Relaxed structures: P4/nmm BiOF(001) on Immm LiC(011)

2 cells of BiOF(001) on 2 of LiC(011), with [100] along [100]; the film is strained by −3.7% and −4.0% in the plane and +4.3% along its normal. The learned potential PET-MAD placed the film on the substrate, for up to three pairs of terminations. DFT then relaxed up to 6 Å on each side of the interface, with the rest of the substrate held and the rest of the film rigid, and the same atoms of each slab alone.

The interface (12 Bi, 24 C, 12 F, 24 Li and 12 O atoms), relaxed in r2SCAN+rVV10:
84
Lattice="3.5818 0 0 0 7.1802 0 0 0 51.84" pbc="T T F"
Li 3.581 1.251 6.581
Li 1.79 4.841 6.581
C 3.58 3.341 6.961
C 1.79 6.931 6.961
C 1.792 0.633 7.843
C 0.001 4.223 7.843
Li 1.794 2.765 8.323
Li 0.003 6.355 8.323
Li 1.789 0.87 10.035
Li 3.58 4.46 10.035
C 1.787 3.019 10.514
C 3.578 6.609 10.514
C 0 0.268 11.438
C 1.791 3.858 11.438
Li 0 2.406 11.905
Li 1.791 5.997 11.905
Li 0 0.515 13.613
Li 1.791 4.105 13.613
C 0 2.654 14.08
C 1.791 6.244 14.08
C 0 3.493 15.009
C 1.791 7.083 15.009
Li 1.791 2.041 15.476
Li 0 5.631 15.476
Li 1.791 0.149 17.184
Li 0 3.74 17.184
C 1.791 2.288 17.651
C 0 5.878 17.651
C 1.791 3.127 18.581
C 0 6.718 18.581
Li 0 1.676 19.048
Li 1.791 5.266 19.048
Li 1.791 3.374 20.756
Li 0 6.965 20.756
C 0 1.923 21.223
C 1.791 5.513 21.223
C 0.02 2.76 22.15
C 1.779 6.349 22.151
Li 1.814 1.31 22.627
Li 3.567 4.9 22.628
Li 0.057 3.01 24.323
Li 1.763 6.599 24.323
C 1.882 1.547 24.81
C 3.521 5.138 24.814
C 1.931 2.428 25.697
C 3.477 6.017 25.703
Li 0.217 0.9 26.16
Li 1.617 4.49 26.159
F 0.815 0.903 28.007
F 1.062 4.502 28.01
Bi 2.709 2.712 28.854
Bi 2.761 6.301 28.852
O 2.721 0.917 30.196
O 0.94 2.709 30.195
O 2.744 4.504 30.196
O 0.945 6.3 30.201
Bi 0.935 0.915 31.539
Bi 0.949 4.505 31.539
F 2.735 2.711 32.403
F 2.731 6.3 32.403
F 0.958 0.921 34.403
F 0.958 4.512 34.403
Bi 2.747 2.717 35.268
Bi 2.747 6.307 35.268
O 2.748 0.922 36.619
O 0.957 2.717 36.621
O 2.748 4.512 36.619
O 0.957 6.307 36.621
Bi 0.958 0.922 37.973
Bi 0.958 4.512 37.973
F 2.748 2.716 38.839
F 2.748 6.306 38.839
F 0.946 0.914 40.839
F 0.946 4.504 40.839
Bi 2.732 2.713 41.72
Bi 2.732 6.303 41.72
O 2.733 0.917 43.06
O 0.943 2.712 43.063
O 2.733 4.507 43.06
O 0.943 6.302 43.063
Bi 0.938 0.913 44.411
Bi 0.938 4.503 44.411
F 2.744 2.714 45.228
F 2.744 6.304 45.228

The strained slab of P4/nmm BiOF(001) alone (12 Bi, 12 F and 12 O atoms), relaxed in r2SCAN+rVV10:
36
Lattice="3.5818 0 0 0 7.1802 0 0 0 30.24" pbc="T T F"
F 0.972 0.923 6.543
F 0.971 4.513 6.544
Bi 2.761 2.717 7.344
Bi 2.761 6.308 7.344
O 2.761 0.922 8.685
O 0.971 2.717 8.687
O 2.762 4.512 8.685
O 0.971 6.308 8.687
Bi 0.97 0.922 10.029
Bi 0.971 4.512 10.028
F 2.763 2.717 10.888
F 2.763 6.307 10.888
F 0.984 0.927 12.903
F 0.984 4.517 12.903
Bi 2.773 2.722 13.768
Bi 2.773 6.312 13.768
O 2.774 0.927 15.12
O 0.983 2.722 15.121
O 2.774 4.517 15.12
O 0.983 6.312 15.121
Bi 0.984 0.927 16.473
Bi 0.984 4.517 16.473
F 2.773 2.721 17.34
F 2.773 6.312 17.34
F 0.972 0.919 19.34
F 0.972 4.51 19.34
Bi 2.758 2.718 20.22
Bi 2.758 6.308 20.22
O 2.759 0.922 21.561
O 0.969 2.717 21.564
O 2.759 4.512 21.561
O 0.969 6.307 21.564
Bi 0.964 0.918 22.911
Bi 0.964 4.508 22.911
F 2.77 2.719 23.729
F 2.77 6.309 23.729
